Relaxed surfaces of FeTe8Cu2Al3Zn (Cmm2)

Miller indices refer to the conventional cell with roughly a = 8.4 Å, b = 8.4 Å, c = 24.0 Å. A slab's termination, or an adsorbate's site, needn't be the most stable one. Unless it was free, the lattice is the bulk crystal's, which may come from another functional.

A (001) slab (6 Al, 4 Cu, 2 Fe, 16 Te and 2 Zn atoms, net moment 0.9 μB), relaxed in r2SCAN+rVV10 with the first 19 atoms held:
30
Lattice="5.9427 0 0 -0.0084 5.9427 0 0 0 36.8681" pbc="T T F"
Cu 0 0 11.765
Cu 2.967 2.971 11.755
Te 1.486 1.488 13.213
Te 4.448 4.454 13.213
Al 2.971 0 14.805
Al -0.004 2.971 14.805
Te 4.36 1.581 16.4
Te 1.575 4.362 16.4
Zn 0 0 17.807
Te 1.576 1.579 19.238
Te 4.358 4.364 19.238
Al 2.971 0 20.826
Al -0.004 2.971 20.826
Te 4.449 1.492 22.425
Te 1.485 4.451 22.425
Cu 0 0 23.846
Cu 2.967 2.971 23.882
Te 1.476 1.478 25.313
Te 4.458 4.464 25.313
Te 1.487 1.489 7.11
Te 4.447 4.454 7.11
Al 2.971 0 8.667
Al -0.004 2.971 8.666
Te 4.455 1.485 10.322
Te 1.479 4.457 10.322
Fe 2.971 0 26.873
Fe -0.004 2.971 26.905
Zn 0 0 27.221
Te 4.3 1.605 28.403
Te 1.634 4.337 28.403

A (001) slab (12 Al, 8 Cu, 4 Fe, 32 Te and 4 Zn atoms), relaxed in r2SCAN+rVV10 with the first 42 atoms held:
60
Lattice="8.3983 0 0 0 8.4102 0 0 0 38.2498" pbc="T T F"
Te 0 2.1 11.698
Te 4.199 2.105 11.698
Te 0 6.31 11.698
Te 4.199 6.305 11.698
Cu 0 0 13.147
Cu 4.199 0 13.137
Cu 0 4.205 13.137
Cu 4.199 4.205 13.147
Te 2.103 0 14.595
Te 6.295 0 14.595
Te 2.096 4.205 14.595
Te 6.303 4.205 14.595
Al 2.1 2.103 16.186
Al 6.299 2.103 16.186
Al 2.1 6.308 16.186
Al 6.299 6.308 16.186
Te 4.199 1.968 17.782
Te 0 2.237 17.782
Te 0 6.173 17.782
Te 4.199 6.442 17.782
Zn 0 0 19.189
Zn 4.199 4.205 19.189
Te 2.231 0 20.62
Te 6.167 0 20.62
Te 1.968 4.205 20.62
Te 6.43 4.205 20.62
Al 2.1 2.103 22.207
Al 6.299 2.103 22.207
Al 2.1 6.308 22.207
Al 6.299 6.308 22.207
Te 0 2.111 23.807
Te 4.199 2.094 23.807
Te 0 6.299 23.807
Te 4.199 6.316 23.807
Cu 0 0 25.228
Cu 4.199 4.205 25.228
Cu 4.199 0 25.264
Cu 0 4.205 25.264
Te 2.089 0 26.695
Te 6.309 0 26.695
Te 2.11 4.205 26.695
Te 6.288 4.205 26.695
Zn 0 0 8.45
Te 2.095 4.205 8.411
Te 6.303 4.205 8.411
Te 2.42 0 8.557
Te 5.979 0 8.557
Al 2.121 2.273 10.096
Al 6.277 2.273 10.096
Al 2.121 6.137 10.096
Al 6.277 6.137 10.096
Fe 2.091 2.06 28.245
Fe 6.31 2.06 28.245
Fe 2.088 6.35 28.245
Fe 6.307 6.35 28.245
Zn 4.199 4.205 28.561
Te 0.001 2.154 29.606
Te 8.397 6.257 29.606
Te 4.201 1.934 29.768
Te 4.198 6.476 29.768

A (114) slab (18 Al, 12 Cu, 6 Fe, 48 Te and 6 Zn atoms), relaxed in r2SCAN+rVV10 with the first 30 atoms held:
90
Lattice="5.9427 0 0 0.0336 33.7722 0 0 0 25.0126" pbc="T T F"
Te 1.593 1.886 11.436
Al 2.988 4.124 11.432
Te 1.502 10.454 11.419
Fe 2.997 12.555 11.419
Te 1.581 14.695 11.353
Te 1.625 18.68 11.367
Al 3.005 20.929 11.351
Te 1.52 23.11 11.423
Cu 3.009 25.179 11.379
Te 1.528 27.259 11.352
Al 3.013 29.437 11.415
Te 1.625 31.683 11.415
Te 1.511 6.311 11.498
Cu 2.992 8.387 11.472
Te 4.376 16.741 13.324
Te 4.408 33.697 13.414
Al 0.013 2.033 13.542
Te 4.483 8.353 13.54
Fe 0.021 10.463 13.53
Zn 0.025 14.638 13.483
Al 0.029 18.838 13.462
Te 4.49 21.021 13.532
Cu 0.034 23.095 13.497
Te 4.49 25.171 13.459
Al 0.038 27.345 13.526
Zn 0.042 31.57 13.528
Te 4.466 4.211 13.617
Cu 0.017 6.27 13.558
Te 4.412 12.508 13.56
Te 4.402 29.458 13.661
Te 1.469 27.359 6.811
Te 1.544 10.617 6.936
Te 1.565 2.087 7.055
Te 1.459 22.999 7.087
Te 1.4 31.483 7.068
Te 1.463 6.23 7.192
Te 1.487 14.56 7.249
Te 1.741 18.596 7.239
Al 2.429 25.243 7.788
Cu 2.559 29.367 7.793
Al 2.553 33.688 7.796
Al 2.401 8.473 7.935
Cu 2.077 12.465 8.622
Fe 2.078 16.591 8.68
Cu 0.268 10.428 9.133
Te 4.338 20.892 9.084
Cu 0.279 27.207 9.063
Zn 0.104 2.058 9.187
Te 4.334 4.09 9.172
Zn 0.053 18.856 9.17
Al 5.955 22.967 9.203
Al 5.934 6.163 9.288
Fe 0.03 14.515 9.29
Te 4.551 25.237 9.341
Te 4.553 29.259 9.286
Al 5.961 31.475 9.294
Te 4.519 12.419 9.382
Te 4.545 16.608 9.42
Te 4.556 8.443 9.45
Te 4.494 33.652 9.514
Te 1.642 10.572 15.523
Te 1.599 22.997 15.541
Te 1.532 6.279 15.635
Fe 2.963 8.38 15.639
Te 1.656 14.486 15.578
Al 2.985 16.796 15.586
Te 1.555 19.009 15.643
Al 2.911 25.278 15.581
Te 1.627 27.569 15.632
Al 2.978 0.002 15.665
Te 1.525 2.192 15.726
Te 1.648 31.472 15.663
Cu 3.131 4.245 15.824
Cu 3.32 21.017 15.826
Fe 4.933 6.204 16.18
Zn 5.497 10.516 17.027
Al 5.413 22.935 17.009
Cu 5.428 2.101 17.191
Al 5.553 14.588 17.157
Cu 5.508 18.898 17.154
Zn 5.575 27.453 17.256
Al 5.567 31.566 17.27
Te 4.396 8.258 17.745
Te 4.318 25.204 17.829
Te 4.586 4.328 17.901
Te 4.33 16.774 17.852
Te 4.329 33.747 17.949
Te 4.416 20.933 18.139
Te 4.497 12.561 18.168
Te 4.554 29.515 18.319
